Relaxed structures from a DFT study of these cases:
- tricarbonyl(trimethylenemethane)ruthenium adsorbed on a full inhibitor layer of butanethiol (bound by BuSH → C4H9S* + ½ H2; 5.9 per nm²) on bare Mo(110)
- the reaction Ru(tmm)(CO)3 → Ru(tmm)(CO)2* + CO* (Ru(tmm)(CO)3 = tricarbonyl(trimethylenemethane)ruthenium) at a full inhibitor layer of butanethiol (bound by BuSH → C4H9S* + ½ H2; 5.9 per nm²) on bare Mo(110)
- the reaction [C4H9S]* + Ru(tmm)(CO)3 → [C4H9S]Ru(tmm)(CO)2* + CO (Ru(tmm)(CO)3 = tricarbonyl(trimethylenemethane)ruthenium) at a full inhibitor layer of butanethiol (bound by BuSH → C4H9S* + ½ H2; 5.9 per nm²) on bare Mo(110)
- the reaction Ru(tmm)(CO)3 → C7H5O3Ru* + H* (by C-H scission; Ru(tmm)(CO)3 = tricarbonyl(trimethylenemethane)ruthenium) at a full inhibitor layer of butanethiol (bound by BuSH → C4H9S* + ½ H2; 5.9 per nm²) on bare Mo(110)
- tricarbonyl(trimethylenemethane)ruthenium adsorbed on a full inhibitor layer of butanethiol (bound by BuSH → C4H9S* + ½ H2; 5.9 per nm²), less one molecule per cell, on bare Mo(110)
- the reaction Ru(tmm)(CO)3 → C7H5O3Ru* + H* (by C-H scission; Ru(tmm)(CO)3 = tricarbonyl(trimethylenemethane)ruthenium) at a full inhibitor layer of butanethiol (bound by BuSH → C4H9S* + ½ H2; 5.9 per nm²), less one molecule per cell, on bare Mo(110)
- the reaction [C4H9S]* + Ru(tmm)(CO)3 → [C4H9S]Ru(tmm)(CO)2* + CO (Ru(tmm)(CO)3 = tricarbonyl(trimethylenemethane)ruthenium) at a full inhibitor layer of butanethiol (bound by BuSH → C4H9S* + ½ H2; 5.9 per nm²), less one molecule per cell, on bare Mo(110)

They can include metastable forms and reference structures, such as a clean host or a free molecule. Learned potentials proposed many of the starting structures, and made any amorphous part.

A slab (C43H87Mo88O3RuS9), relaxed in r2SCAN+rVV10 with the first 44 atoms held:
231
Lattice="12.9631 0 0 -6.1003 11.8623 0 0 0 32.5" pbc="T T F"
Mo 6.482 0 6
Mo 9.15 0.539 6
Mo 11.819 1.078 6
Mo 1.525 1.618 6
Mo 4.194 2.157 6
Mo 6.863 2.696 6
Mo 9.532 3.235 6
Mo -0.762 3.774 6
Mo 1.906 4.314 6
Mo 4.575 4.853 6
Mo 7.244 5.392 6
Mo -3.05 5.931 6
Mo -0.381 6.47 6
Mo 2.288 7.01 6
Mo 4.957 7.549 6
Mo 7.625 8.088 6
Mo -2.669 8.627 6
Mo 0 9.166 6
Mo 2.669 9.706 6
Mo 5.338 10.245 6
Mo -4.957 10.784 6
Mo -2.288 11.323 6
Mo 0 0 8.223
Mo 2.669 0.539 8.223
Mo 5.338 1.078 8.223
Mo 8.007 1.618 8.223
Mo 10.676 2.157 8.223
Mo 0.381 2.696 8.223
Mo 3.05 3.235 8.223
Mo 5.719 3.774 8.223
Mo 8.388 4.314 8.223
Mo -1.906 4.853 8.223
Mo 0.763 5.392 8.223
Mo 3.431 5.931 8.223
Mo 6.1 6.47 8.223
Mo 8.769 7.01 8.223
Mo -1.525 7.549 8.223
Mo 1.144 8.088 8.223
Mo 3.813 8.627 8.223
Mo 6.482 9.166 8.223
Mo -3.813 9.706 8.223
Mo -1.144 10.245 8.223
Mo 1.525 10.784 8.223
Mo 4.194 11.323 8.223
Mo 11.796 1.098 10.423
Mo 1.541 1.605 10.442
Mo 6.839 2.719 10.437
Mo 1.885 4.343 10.444
Mo -3.059 5.954 10.438
Mo 7.61 8.097 10.445
Mo -2.659 8.617 10.449
Mo 2.654 9.712 10.427
Mo 5.348 10.226 10.443
Mo -2.305 11.338 10.421
Mo 0.394 11.843 10.434
Mo 9.149 0.539 10.453
Mo 4.183 2.16 10.462
Mo 9.541 3.236 10.475
Mo -0.774 3.777 10.468
Mo 4.565 4.851 10.453
Mo 7.24 5.385 10.462
Mo -0.4 6.474 10.458
Mo 2.289 6.996 10.46
Mo 4.97 7.542 10.468
Mo 0.013 9.162 10.458
Mo -4.948 10.785 10.452
Mo 6.859 11.858 12.549
Mo 5.338 1.041 12.575
Mo 7.978 1.59 12.553
Mo 0.38 2.666 12.573
Mo 3.074 3.204 12.593
Mo 8.38 4.333 12.644
Mo -1.879 4.819 12.625
Mo 6.106 6.469 12.598
Mo 8.809 6.976 12.613
Mo 1.163 8.076 12.586
Mo 3.835 8.602 12.582
Mo -3.779 9.687 12.561
Mo -1.126 10.236 12.561
Mo 4.212 11.28 12.562
Mo 5.757 3.767 12.694
Mo 0.827 5.375 12.676
Mo 3.427 5.917 12.687
Mo -1.513 7.529 12.701
Mo 6.51 9.178 12.727
Mo 1.54 10.785 12.735
Mo 2.639 0.502 12.772
Mo 10.628 2.096 12.76
S 9.195 0.634 14.379
S 3.988 1.915 14.399
S -1.02 3.419 14.4
S 0.182 9.513 14.427
S -4.88 10.957 14.394
S 5.186 8.012 14.478
S -2.828 6.673 14.628
S 7.158 3.808 14.714
S 2.189 5.255 14.713
H 7.343 6.106 15.526
H 2.356 7.52 15.605
H -2.652 8.893 15.601
H 5.17 10.029 15.749
H 0.105 11.44 15.799
H 1.042 0.862 15.945
H 9.025 2.292 16.041
C 7.072 5.152 15.988
C 2.091 6.552 16.038
C -2.889 7.911 16.018
C 9.062 1.206 16.141
H 3.98 3.569 16.064
H -0.999 5.033 16.1
C 5.069 8.987 16.067
C 0.058 10.38 16.068
C -5.047 11.644 16.119
C 3.92 2.484 16.168
C -1.087 3.948 16.175
H 6.029 5.207 16.316
H 1.044 6.589 16.355
H -3.93 7.92 16.353
H 4.043 8.832 16.412
H -0.95 10.164 16.433
H 8.078 0.871 16.477
H 2.916 2.236 16.521
H 10.869 3.712 16.525
H 6.924 11.339 16.458
H 11.139 0.987 16.617
H 5.98 2.088 16.6
H 0.964 3.501 16.593
H 2.109 10.164 16.641
H 9.034 4.798 16.747
H 7.09 8.752 16.734
H -2.981 11.444 16.655
H 4.045 6.179 16.829
H -0.915 7.552 16.769
C 10.167 0.756 17.068
C 5.005 1.962 17.087
C -0.011 3.382 17.078
C 8.005 4.78 17.127
C -1.949 7.492 17.133
C 6.076 8.593 17.123
C 1.115 9.991 17.073
C -3.965 11.235 17.094
H -0.165 2.311 17.238
C 3.006 6.141 17.18
H 4.033 11.532 17.201
H 4.872 0.892 17.275
H 5.99 7.523 17.334
H 1.05 8.919 17.286
H -4.008 10.156 17.267
H 7.804 3.746 17.433
H 2.81 5.092 17.434
H -2.128 6.439 17.377
H 8.115 6.717 18.06
H 1 11.859 18.122
H 2.029 1.2 18.21
H 5.118 3.804 18.182
H 0.156 5.185 18.232
H 3.038 8.039 18.194
H -1.958 9.379 18.173
H 5.954 10.461 18.179
H 10.102 2.541 18.263
C 7.9 5.683 18.349
C 1.977 0.126 18.414
C 10.032 1.459 18.421
C 4.978 2.739 18.405
C -0.017 4.118 18.419
C 2.855 6.988 18.437
C -2.104 8.319 18.403
C 5.881 9.393 18.41
C 0.961 10.793 18.362
H 6.865 5.677 18.714
H 9.025 1.28 18.815
H 1.816 6.933 18.786
H -3.135 8.226 18.761
H 4.862 9.234 18.78
H -0.036 10.618 18.784
H -5.13 11.806 18.808
H 3.982 2.652 18.854
H -1.016 4.048 18.868
H 7.028 2.338 18.989
H 2.021 3.638 18.967
H 3.023 10.546 18.981
H 12.076 1.141 19.064
H 9.877 5.257 19.127
H -2.078 11.742 19.103
H 4.833 6.58 19.219
H -0.105 8.036 19.194
H 7.901 9.186 19.165
C 6.024 2.289 19.417
C 1.021 3.6 19.404
C 2.019 10.467 19.403
C 11.062 1.024 19.453
C 8.839 5.257 19.47
C -1.144 7.899 19.506
C 6.874 9.045 19.509
C -3.097 11.625 19.479
C 3.793 6.549 19.553
H 5.85 1.261 19.742
H 0.821 2.563 19.682
H 4.832 11.838 19.732
H 8.606 4.246 19.813
H -1.273 6.845 19.763
H 6.771 8.003 19.822
H 1.901 9.449 19.783
H -3.209 10.59 19.808
H 3.575 5.525 19.868
H 6.01 2.926 20.304
H 1.033 4.196 20.317
H 8.774 5.929 20.33
H 1.967 11.153 20.252
H 2.902 0.404 20.358
H 10.987 1.622 20.364
H 3.71 7.195 20.431
H -1.299 8.487 20.415
H 6.727 9.675 20.389
O 0.988 6.464 21.565
O -0.401 10.847 21.823
O 4.136 9.828 21.897
C 1.198 7.416 22.164
C 0.339 10.136 22.33
C 3.148 9.503 22.375
Ru 1.534 8.955 23.247
C 0.153 8.415 24.927
H 2.292 6.819 24.983
H -0.113 7.366 24.954
C 2.506 7.88 24.956
H 3.538 8.161 25.121
H -0.659 9.116 25.068
C 1.789 10.179 25.108
C 1.473 8.8 25.32
H 2.805 10.513 25.275
H 1.013 10.92 25.253

A slab (C43H87Mo88O3RuS9), relaxed in r2SCAN+rVV10 with the first 44 atoms held:
231
Lattice="12.9631 0 0 -6.1003 11.8623 0 0 0 32.5" pbc="T T F"
Mo 6.482 0 6
Mo 9.15 0.539 6
Mo 11.819 1.078 6
Mo 1.525 1.618 6
Mo 4.194 2.157 6
Mo 6.863 2.696 6
Mo 9.532 3.235 6
Mo -0.762 3.774 6
Mo 1.906 4.314 6
Mo 4.575 4.853 6
Mo 7.244 5.392 6
Mo -3.05 5.931 6
Mo -0.381 6.47 6
Mo 2.288 7.01 6
Mo 4.957 7.549 6
Mo 7.625 8.088 6
Mo -2.669 8.627 6
Mo 0 9.166 6
Mo 2.669 9.706 6
Mo 5.338 10.245 6
Mo -4.957 10.784 6
Mo -2.288 11.323 6
Mo 0 0 8.223
Mo 2.669 0.539 8.223
Mo 5.338 1.078 8.223
Mo 8.007 1.618 8.223
Mo 10.676 2.157 8.223
Mo 0.381 2.696 8.223
Mo 3.05 3.235 8.223
Mo 5.719 3.774 8.223
Mo 8.388 4.314 8.223
Mo -1.906 4.853 8.223
Mo 0.763 5.392 8.223
Mo 3.431 5.931 8.223
Mo 6.1 6.47 8.223
Mo 8.769 7.01 8.223
Mo -1.525 7.549 8.223
Mo 1.144 8.088 8.223
Mo 3.813 8.627 8.223
Mo 6.482 9.166 8.223
Mo -3.813 9.706 8.223
Mo -1.144 10.245 8.223
Mo 1.525 10.784 8.223
Mo 4.194 11.323 8.223
Mo 11.795 1.098 10.422
Mo 1.541 1.605 10.442
Mo 6.839 2.718 10.437
Mo 1.886 4.343 10.444
Mo -3.059 5.954 10.437
Mo 7.61 8.097 10.444
Mo -2.659 8.617 10.448
Mo 2.653 9.712 10.427
Mo 5.347 10.226 10.443
Mo -2.305 11.338 10.421
Mo 0.394 11.843 10.434
Mo 9.149 0.539 10.452
Mo 4.183 2.159 10.463
Mo 9.541 3.236 10.475
Mo -0.774 3.777 10.469
Mo 4.565 4.851 10.454
Mo 7.241 5.384 10.461
Mo -0.401 6.474 10.46
Mo 2.289 6.996 10.459
Mo 4.97 7.542 10.468
Mo 0.012 9.162 10.458
Mo -4.949 10.785 10.451
Mo 6.858 11.858 12.549
Mo 5.337 1.041 12.575
Mo 7.978 1.59 12.553
Mo 0.38 2.665 12.573
Mo 3.075 3.204 12.594
Mo 8.38 4.334 12.644
Mo -1.879 4.819 12.626
Mo 6.106 6.47 12.598
Mo 8.81 6.976 12.612
Mo 1.163 8.076 12.586
Mo 3.835 8.602 12.581
Mo -3.78 9.687 12.56
Mo -1.127 10.237 12.56
Mo 4.211 11.28 12.562
Mo 5.758 3.767 12.693
Mo 0.827 5.375 12.677
Mo 3.428 5.917 12.688
Mo -1.514 7.53 12.702
Mo 6.51 9.178 12.729
Mo 1.54 10.785 12.737
Mo 2.638 0.5 12.772
Mo 10.628 2.095 12.761
S 9.193 0.631 14.378
S 3.985 1.911 14.399
S -1.02 3.419 14.4
S 0.179 9.509 14.427
S -4.883 10.953 14.394
S 5.182 8.007 14.476
S -2.83 6.67 14.627
S 7.157 3.805 14.714
S 2.191 5.25 14.713
H 7.344 6.101 15.528
H 2.348 7.513 15.61
H -2.654 8.889 15.604
H 5.159 10.02 15.752
H 0.094 11.429 15.806
H 1.035 0.854 15.949
H 9.001 2.278 16.048
C 7.071 5.148 15.989
C 2.089 6.543 16.041
C -2.891 7.906 16.02
C 9.051 1.192 16.143
H 3.983 3.566 16.063
H -1.027 5.022 16.111
C 5.063 8.977 16.068
C 0.052 10.369 16.071
C -5.052 11.636 16.12
C 3.918 2.48 16.167
C -1.098 3.935 16.178
H 6.028 5.203 16.315
H 1.042 6.574 16.359
H -3.933 7.914 16.354
H 4.039 8.817 16.415
H -0.954 10.146 16.436
H 8.072 0.843 16.477
H 2.913 2.237 16.52
H 10.861 3.681 16.524
H 6.918 11.329 16.458
H 11.131 0.992 16.617
H 5.975 2.077 16.602
H 0.959 3.511 16.592
H 2.105 10.156 16.64
H 9.031 4.788 16.749
H 7.086 8.751 16.732
H -2.987 11.434 16.655
H 4.045 6.178 16.831
H -0.918 7.549 16.773
C 10.161 0.751 17.069
C 5 1.955 17.087
C -0.015 3.379 17.077
C 8.003 4.773 17.129
C -1.952 7.487 17.135
C 6.074 8.587 17.122
C 1.112 9.98 17.074
C -3.971 11.227 17.095
H -0.155 2.305 17.232
C 3.006 6.134 17.182
H 4.038 11.527 17.199
H 4.863 0.886 17.276
H 5.993 7.516 17.331
H 1.05 8.908 17.285
H -4.016 10.149 17.271
H 7.798 3.74 17.435
H 2.816 5.084 17.433
H -2.131 6.433 17.377
H 8.118 6.71 18.06
H 0.993 11.846 18.126
H 2.029 1.196 18.207
H 5.119 3.797 18.182
H 0.135 5.177 18.24
H 3.027 8.029 18.2
H -1.965 9.371 18.182
H 5.944 10.451 18.182
H 10.08 2.533 18.266
C 7.9 5.678 18.35
C 1.973 0.122 18.414
C 10.021 1.45 18.423
C 4.976 2.733 18.406
C -0.027 4.108 18.422
C 2.849 6.977 18.441
C -2.11 8.311 18.407
C 5.876 9.383 18.411
C 0.959 10.78 18.365
H 6.865 5.675 18.715
H 9.017 1.26 18.819
H 1.811 6.915 18.789
H -3.142 8.215 18.764
H 4.857 9.219 18.78
H -0.036 10.6 18.789
H -5.134 11.807 18.808
H 3.98 2.648 18.855
H -1.024 4.025 18.872
H 7.025 2.326 18.989
H 2.017 3.644 18.965
H 3.024 10.538 18.975
H 12.07 1.153 19.061
H 9.875 5.243 19.126
H -2.082 11.732 19.103
H 4.829 6.581 19.224
H -0.112 8.032 19.203
H 7.897 9.186 19.166
C 6.02 2.28 19.417
C 1.018 3.596 19.404
C 2.022 10.457 19.402
C 11.058 1.025 19.452
C 8.838 5.25 19.47
C -1.152 7.887 19.51
C 6.871 9.037 19.509
C -3.101 11.621 19.479
C 3.789 6.541 19.557
H 5.844 1.252 19.742
H 0.829 2.556 19.678
H 4.839 11.837 19.73
H 8.6 4.24 19.816
H -1.275 6.83 19.759
H 6.774 7.993 19.818
H 1.908 9.439 19.783
H -3.219 10.588 19.814
H 3.578 5.515 19.869
H 6.009 2.917 20.304
H 1.026 4.189 20.318
H 8.777 5.923 20.329
H 1.971 11.143 20.25
H 2.901 0.405 20.355
H 10.978 1.621 20.364
H 3.701 7.185 20.436
H -1.313 8.467 20.423
H 6.718 9.663 20.391
O 0.978 6.456 21.578
O -0.423 10.846 21.775
O 4.109 9.828 21.93
C 1.173 7.414 22.172
C 0.308 10.138 22.299
C 3.114 9.507 22.396
Ru 1.487 8.964 23.245
H -0.192 7.388 24.933
C 0.073 8.437 24.902
H 2.213 6.846 25.017
C 2.426 7.907 24.984
H -0.743 9.139 25.021
C 1.701 10.206 25.099
H 3.454 8.193 25.167
H 0.921 10.947 25.222
C 1.384 8.829 25.318
H 2.713 10.544 25.285

A slab (C39H78Mo88O3RuS8), relaxed in r2SCAN+rVV10 with the first 44 atoms held:
217
Lattice="12.9631 0 0 -6.1003 11.8623 0 0 0 32.5" pbc="T T F"
Mo 6.482 0 6
Mo 9.15 0.539 6
Mo 11.819 1.078 6
Mo 1.525 1.618 6
Mo 4.194 2.157 6
Mo 6.863 2.696 6
Mo 9.532 3.235 6
Mo -0.762 3.774 6
Mo 1.906 4.314 6
Mo 4.575 4.853 6
Mo 7.244 5.392 6
Mo -3.05 5.931 6
Mo -0.381 6.47 6
Mo 2.288 7.01 6
Mo 4.957 7.549 6
Mo 7.625 8.088 6
Mo -2.669 8.627 6
Mo 0 9.166 6
Mo 2.669 9.706 6
Mo 5.338 10.245 6
Mo -4.957 10.784 6
Mo -2.288 11.323 6
Mo 0 0 8.223
Mo 2.669 0.539 8.223
Mo 5.338 1.078 8.223
Mo 8.007 1.618 8.223
Mo 10.676 2.157 8.223
Mo 0.381 2.696 8.223
Mo 3.05 3.235 8.223
Mo 5.719 3.774 8.223
Mo 8.388 4.314 8.223
Mo -1.906 4.853 8.223
Mo 0.763 5.392 8.223
Mo 3.431 5.931 8.223
Mo 6.1 6.47 8.223
Mo 8.769 7.01 8.223
Mo -1.525 7.549 8.223
Mo 1.144 8.088 8.223
Mo 3.813 8.627 8.223
Mo 6.482 9.166 8.223
Mo -3.813 9.706 8.223
Mo -1.144 10.245 8.223
Mo 1.525 10.784 8.223
Mo 4.194 11.323 8.223
Mo 9.148 0.542 10.448
Mo 11.792 1.098 10.424
Mo 1.537 1.595 10.443
Mo 6.837 2.725 10.442
Mo 1.88 4.337 10.433
Mo 7.252 5.378 10.443
Mo -3.059 5.948 10.443
Mo 7.608 8.089 10.45
Mo 2.66 9.725 10.44
Mo 5.362 10.222 10.425
Mo -2.305 11.337 10.425
Mo 0.393 11.845 10.439
Mo 4.184 2.16 10.457
Mo 9.541 3.232 10.462
Mo -0.773 3.771 10.463
Mo 4.552 4.855 10.466
Mo -0.382 6.469 10.478
Mo 2.295 7.003 10.461
Mo 4.964 7.543 10.462
Mo -2.657 8.617 10.461
Mo 0.015 9.164 10.468
Mo -4.947 10.781 10.458
Mo 7.996 1.606 12.54
Mo 5.331 1.044 12.566
Mo 0.376 2.653 12.571
Mo 3.069 3.249 12.593
Mo -1.929 4.796 12.592
Mo 6.133 6.488 12.592
Mo 8.785 6.979 12.65
Mo 1.135 8.061 12.623
Mo 3.851 8.647 12.571
Mo -3.79 9.702 12.569
Mo -1.121 10.238 12.583
Mo 4.241 11.27 12.58
Mo 6.853 11.859 12.572
Mo 10.654 2.118 12.695
Mo 5.766 3.742 12.719
Mo 8.399 4.331 12.651
Mo 0.806 5.411 12.666
Mo 3.389 5.881 12.679
Mo -1.542 7.556 12.71
Mo 6.518 9.17 12.678
Mo 1.542 10.8 12.748
Mo 2.661 0.523 12.784
S 9.147 0.519 14.335
S 4.619 7.234 14.348
S 4.021 1.994 14.382
S -0.427 4.059 14.357
S 0.217 9.518 14.437
S -4.859 11.033 14.421
S 7.249 3.696 14.713
S -2.853 6.773 14.679
H 7.301 5.987 15.554
H -2.715 9.013 15.623
H 0.829 0.937 15.949
H 0.332 11.341 15.945
C 7.129 5.009 16.014
C -2.991 8.038 16.034
H 4.019 3.645 16.064
C 0.151 10.28 16.133
C -5.162 11.725 16.13
C 9.128 0.663 16.177
C 3.929 2.559 16.154
C -0.322 4.253 16.191
H 1.791 4.648 16.227
C 4.379 7.318 16.175
H 10.121 2.555 16.339
H 0.793 6.086 16.273
H 3.315 7.524 16.314
H -4.048 8.071 16.32
H 8.142 1.072 16.418
H 11.205 1.168 16.38
H 6.101 4.967 16.385
H 6.297 8.247 16.434
H 4.948 9.37 16.396
H 6.834 11.319 16.437
H 2.915 2.325 16.49
H -1.267 4.72 16.482
H -0.887 10.165 16.456
H 5.976 2.131 16.598
H -0.292 3.235 16.585
H 4.604 6.328 16.577
H 3.104 11.504 16.554
C 10.233 1.537 16.728
C 0.872 5.062 16.657
H 2.135 9.724 16.744
H -3.097 11.661 16.704
H 9.132 4.832 16.75
C 5.263 8.39 16.779
H -1.061 7.612 16.857
C 4.995 1.997 17.07
C 8.11 4.712 17.133
C 1.116 9.711 17.15
C -4.076 11.416 17.134
H 4.854 0.92 17.209
C -2.106 7.613 17.193
H 0.881 8.659 17.346
H -4.063 10.341 17.338
H 8.01 3.66 17.428
H -2.338 6.574 17.457
H 8.022 6.647 18.078
H 1.878 1.399 18.233
C 0.95 5.064 18.184
H -2.034 9.526 18.177
H 1.205 11.576 18.211
C 10.176 1.534 18.255
H 5.112 3.785 18.251
C 5.223 8.375 18.303
C 1.813 0.323 18.438
C 4.962 2.712 18.42
H 3.076 5.448 18.392
C 7.901 5.594 18.359
H 2.082 6.903 18.375
C -2.253 8.485 18.434
C 1.045 10.519 18.446
H 1.018 4.028 18.542
H 10.263 0.501 18.613
H 9.185 1.878 18.572
H 11.171 3.431 18.592
H 0.011 5.462 18.589
H 4.183 8.43 18.64
H 7.078 9.456 18.602
H 5.646 10.484 18.586
H -0.718 2.033 18.676
H 6.864 5.487 18.7
C 2.123 5.868 18.725
H 5.606 7.413 18.66
H 0.795 0.143 18.796
H -3.301 8.47 18.76
H 0.028 10.451 18.849
C 11.241 2.392 18.917
H 3.964 2.614 18.858
C 6.03 9.512 18.913
H 7.011 2.287 18.976
H 3.071 10.225 19.149
H 3.837 0.019 19.162
H 9.89 5.339 19.188
H -0.308 8.016 19.273
C 6.007 2.205 19.402
C 8.847 5.245 19.499
C 2.047 10.081 19.503
C -3.291 11.803 19.526
C -1.357 8.038 19.581
H 5.842 1.154 19.652
H 8.699 4.211 19.825
H 2.131 5.886 19.818
H 1.928 9.023 19.754
H -1.621 7.035 19.917
H -3.449 10.773 19.855
H 11.13 2.376 20.003
H 6.002 9.498 20.004
H 5.989 2.778 20.331
H 2.719 0.589 20.401
H 8.702 5.894 20.365
H -1.436 8.711 20.439
H 1.932 10.659 20.422
O -0.149 0.299 21.245
O 3.347 3.494 21.21
O -1.047 4.886 21.202
C 0.196 1.28 21.72
C 2.349 3.238 21.709
C -0.372 4.111 21.704
Ru 0.728 2.866 22.652
C 1.654 1.829 24.41
C -0.64 2.578 24.402
C 1.155 4.189 24.408
H 1.345 0.797 24.522
H 11.962 1.563 24.513
H 2.712 2.025 24.529
H -1.379 3.361 24.511
H 2.202 4.438 24.527
H 0.456 5.009 24.519
C 0.722 2.865 24.731

A slab (C39H78Mo88O3RuS8), relaxed in r2SCAN+rVV10 with the first 44 atoms held:
217
Lattice="12.9631 0 0 -6.1003 11.8623 0 0 0 32.5" pbc="T T F"
Mo 6.482 0 6
Mo 9.15 0.539 6
Mo 11.819 1.078 6
Mo 1.525 1.618 6
Mo 4.194 2.157 6
Mo 6.863 2.696 6
Mo 9.532 3.235 6
Mo -0.762 3.774 6
Mo 1.906 4.314 6
Mo 4.575 4.853 6
Mo 7.244 5.392 6
Mo -3.05 5.931 6
Mo -0.381 6.47 6
Mo 2.288 7.01 6
Mo 4.957 7.549 6
Mo 7.625 8.088 6
Mo -2.669 8.627 6
Mo 0 9.166 6
Mo 2.669 9.706 6
Mo 5.338 10.245 6
Mo -4.957 10.784 6
Mo -2.288 11.323 6
Mo 0 0 8.223
Mo 2.669 0.539 8.223
Mo 5.338 1.078 8.223
Mo 8.007 1.618 8.223
Mo 10.676 2.157 8.223
Mo 0.381 2.696 8.223
Mo 3.05 3.235 8.223
Mo 5.719 3.774 8.223
Mo 8.388 4.314 8.223
Mo -1.906 4.853 8.223
Mo 0.763 5.392 8.223
Mo 3.431 5.931 8.223
Mo 6.1 6.47 8.223
Mo 8.769 7.01 8.223
Mo -1.525 7.549 8.223
Mo 1.144 8.088 8.223
Mo 3.813 8.627 8.223
Mo 6.482 9.166 8.223
Mo -3.813 9.706 8.223
Mo -1.144 10.245 8.223
Mo 1.525 10.784 8.223
Mo 4.194 11.323 8.223
Mo 11.791 1.099 10.423
Mo 1.536 1.596 10.444
Mo 6.837 2.725 10.441
Mo 1.881 4.337 10.433
Mo 7.251 5.379 10.444
Mo -3.06 5.951 10.441
Mo 7.607 8.089 10.45
Mo 2.66 9.726 10.441
Mo 5.361 10.223 10.425
Mo -2.305 11.338 10.424
Mo 0.394 11.845 10.44
Mo 9.148 0.542 10.45
Mo 4.184 2.16 10.457
Mo 9.54 3.232 10.46
Mo -0.773 3.773 10.46
Mo 4.551 4.855 10.465
Mo -0.38 6.47 10.477
Mo 2.294 7.002 10.462
Mo 4.964 7.543 10.463
Mo -2.658 8.617 10.464
Mo 0.014 9.164 10.469
Mo -4.946 10.781 10.456
Mo 7.998 1.607 12.539
Mo 5.333 1.043 12.566
Mo 0.377 2.653 12.568
Mo 3.07 3.249 12.592
Mo 8.395 4.333 12.649
Mo -1.932 4.801 12.583
Mo 6.129 6.49 12.591
Mo 1.135 8.059 12.624
Mo 3.851 8.647 12.571
Mo -3.791 9.701 12.567
Mo -1.121 10.237 12.581
Mo 4.241 11.273 12.581
Mo 6.853 11.858 12.568
Mo 10.656 2.123 12.702
Mo 5.767 3.742 12.718
Mo 0.801 5.407 12.67
Mo 3.387 5.88 12.677
Mo 8.786 6.978 12.654
Mo -1.542 7.555 12.713
Mo 6.516 9.172 12.679
Mo 2.658 0.522 12.781
Mo 1.544 10.799 12.751
S 9.151 0.528 14.337
S 4.014 1.987 14.381
S -0.459 4.043 14.355
S 4.607 7.231 14.351
S 0.213 9.522 14.441
S -4.867 11.041 14.423
S 7.243 3.717 14.72
S -2.857 6.789 14.69
H 7.283 6.022 15.513
H -2.732 9.043 15.609
H 0.821 0.983 15.906
H 0.296 11.373 15.915
C 7.088 5.056 15.989
C -3.017 8.072 16.025
C 3.901 2.56 16.148
H 3.988 3.646 16.054
C 0.116 10.315 16.122
C -5.203 11.772 16.11
C 9.117 0.68 16.179
C -0.368 4.274 16.188
H 0.753 6.105 16.228
C 4.323 7.341 16.17
H 10.034 2.611 16.327
H 1.746 4.662 16.252
H 6.047 5.031 16.322
H 3.26 7.572 16.274
H -4.079 8.113 16.29
H 4.95 9.379 16.341
H 8.113 1.048 16.41
H 11.17 1.267 16.416
H -0.927 10.203 16.427
H 6.772 11.396 16.391
H 2.884 2.323 16.473
H -1.317 4.749 16.457
H 6.255 8.215 16.503
H 5.944 2.137 16.621
H -0.344 3.265 16.606
C 0.82 5.094 16.648
H 4.514 6.353 16.595
H 3.134 11.527 16.563
C 10.177 1.604 16.736
H 9.061 4.888 16.803
C 5.21 8.407 16.782
H 2.09 9.783 16.789
H -3.16 11.669 16.75
H -1.104 7.651 16.89
C 4.958 2.008 17.081
H 4.813 0.932 17.231
C 8.026 4.786 17.151
C -2.155 7.66 17.206
C 1.062 9.771 17.171
C -4.158 11.451 17.152
H 0.827 8.722 17.381
H -4.176 10.378 17.366
H 7.907 3.744 17.475
H -2.395 6.625 17.48
H 7.911 6.752 18.026
H 1.797 1.449 18.225
H 5.073 3.808 18.244
C 0.864 5.147 18.176
H -2.107 9.588 18.16
H 1.123 11.655 18.199
C 10.084 1.625 18.262
C 7.773 5.709 18.338
H 2.022 6.974 18.328
C 5.078 8.459 18.299
C 1.712 0.376 18.44
C 4.904 2.738 18.422
H 2.989 5.504 18.435
C -2.322 8.55 18.431
C 0.955 10.603 18.449
H 9.073 1.938 18.546
H -0.079 5.567 18.545
H 5.577 10.558 18.517
H 10.198 0.602 18.641
H 11.009 3.561 18.584
H 0.911 4.122 18.568
H 6.723 5.618 18.64
H 4.023 8.573 18.565
H -0.842 2.199 18.745
C 2.034 5.954 18.719
H 5.395 7.499 18.721
H -3.375 8.535 18.744
H 6.957 9.473 18.677
H 0.683 0.216 18.778
H 3.895 2.659 18.837
H -0.075 10.543 18.821
C 11.098 2.532 18.938
C 5.895 9.588 18.912
H 6.933 2.295 19.039
H 3.715 0.065 19.212
H 2.957 10.338 19.233
H 9.726 5.487 19.258
H -0.387 8.1 19.301
C 5.917 2.228 19.436
C 8.672 5.398 19.527
C 1.921 10.187 19.547
C -1.439 8.127 19.596
C -3.421 11.853 19.552
H 5.733 1.182 19.69
H 2.007 6.016 19.81
H 1.803 9.131 19.807
H 8.512 4.375 19.879
H -1.706 7.131 19.949
H -3.59 10.823 19.875
H 10.946 2.54 20.019
H 5.794 9.624 19.998
H 2.571 0.637 20.426
H 5.879 2.81 20.36
H 8.487 6.075 20.365
H -1.529 8.816 20.44
H 1.764 10.775 20.454
O 3.201 3.594 21.11
O 12.642 0.414 21.224
O -1.189 4.997 21.248
C 2.216 3.337 21.632
C 0.048 1.388 21.7
C -0.5 4.218 21.724
Ru 0.626 2.961 22.624
C 1.615 1.904 24.336
H 2.678 2.094 24.411
C -0.674 2.664 24.425
C 1.128 4.267 24.373
H 2.18 4.51 24.45
H 1.306 0.872 24.45
H 11.928 1.65 24.542
H 0.438 5.088 24.518
H -1.404 3.45 24.571
C 0.702 2.942 24.701
